Relaxed structures: P63/mmc GaS(0001) on P42/nmc HfO2(101)

2 cells of GaS(0001) on 1 of HfO2(101), with [11-20] along [010]; the film is strained by +1.1% and −0.4% in the plane and +0.1% along its normal. The learned potential PET-MAD placed the film on the substrate, for up to three pairs of terminations. DFT then relaxed up to 6 Å on each side of the interface, with the rest of the substrate held and the rest of the film rigid, and the same atoms of each slab alone.

The interface (12 Ga, 14 Hf, 28 O and 12 S atoms), relaxed in r2SCAN+rVV10:
66
Lattice="3.5642 0 0 0 6.265 0 0 0 56" pbc="T T F"
O 1.766 5.683 7.154
O 0 2.238 7.358
Hf 1.776 1.302 7.989
Hf 0.012 4.524 8.085
O 1.786 3.644 8.67
O 3.558 0.114 8.914
O 1.778 1.509 10.056
O 0.002 4.261 10.319
Hf 1.781 3.38 10.914
Hf 0.001 0.277 10.959
O 1.782 5.679 11.542
O 0 2.149 11.809
O 1.782 3.565 12.999
O 0 0.022 13.283
Hf 0 2.3 13.874
Hf 1.782 5.433 13.874
O 1.782 1.446 14.464
O 0 4.168 14.748
O 1.782 5.593 15.93
O 0 2.05 16.214
Hf 1.782 1.196 16.805
Hf 0 4.328 16.805
O 1.782 3.474 17.396
O 0 6.196 17.68
O 1.782 1.356 18.861
O 0 4.077 19.145
Hf 0 0.091 19.736
Hf 1.782 3.223 19.736
O 1.782 5.502 20.327
O 0 1.959 20.611
O 1.787 3.375 21.801
O 3.562 6.117 22.076
Hf 3.556 2.139 22.693
Hf 1.779 5.249 22.654
O 1.775 1.265 23.296
O 0.009 4.014 23.543
O 1.796 5.409 24.698
O 3.556 1.887 24.95
Hf 1.761 1.011 25.535
Hf 0.001 4.213 25.603
O 1.781 3.277 26.216
O 0.023 6.097 26.433
S 1.791 1.05 28.746
S 0.007 4.14 28.799
Ga 0.009 6.245 29.788
Ga 1.79 3.1 29.851
Ga 0.008 6.243 32.242
Ga 1.789 3.103 32.273
S 1.79 1.027 33.324
S 0.008 4.159 33.324
S 1.792 3.098 36.49
S 0.01 6.231 36.49
Ga 1.792 1.02 37.561
Ga 0.01 4.152 37.561
Ga 1.785 1.019 40.002
Ga 0.003 4.152 40.002
S 1.785 3.098 41.073
S 0.003 6.23 41.073
S 1.789 1.023 44.235
S 0.007 4.156 44.235
Ga 1.79 3.103 45.304
Ga 0.008 6.236 45.304
Ga 1.787 3.102 47.749
Ga 0.005 6.234 47.749
S 1.786 1.021 48.825
S 0.004 4.154 48.825

The strained slab of P63/mmc GaS(0001) alone (12 Ga and 12 S atoms), relaxed in r2SCAN+rVV10:
24
Lattice="3.5642 0 0 0 6.265 0 0 0 33.6" pbc="T T F"
S 1.792 1.024 6.758
S 0.01 4.157 6.758
Ga 1.792 3.104 7.834
Ga 0.009 6.236 7.834
Ga 1.793 3.106 10.274
Ga 0.011 6.239 10.274
S 1.792 1.028 11.341
S 0.01 4.16 11.341
S 1.794 3.099 14.507
S 0.012 6.232 14.507
Ga 1.794 1.021 15.578
Ga 0.012 4.153 15.578
Ga 1.787 1.02 18.019
Ga 0.005 4.153 18.019
S 1.787 3.099 19.09
S 0.005 6.231 19.09
S 1.791 1.024 22.252
S 0.009 4.157 22.252
Ga 1.792 3.104 23.322
Ga 0.01 6.237 23.322
Ga 1.789 3.103 25.766
Ga 0.007 6.235 25.766
S 1.788 1.022 26.842
S 0.006 4.155 26.842
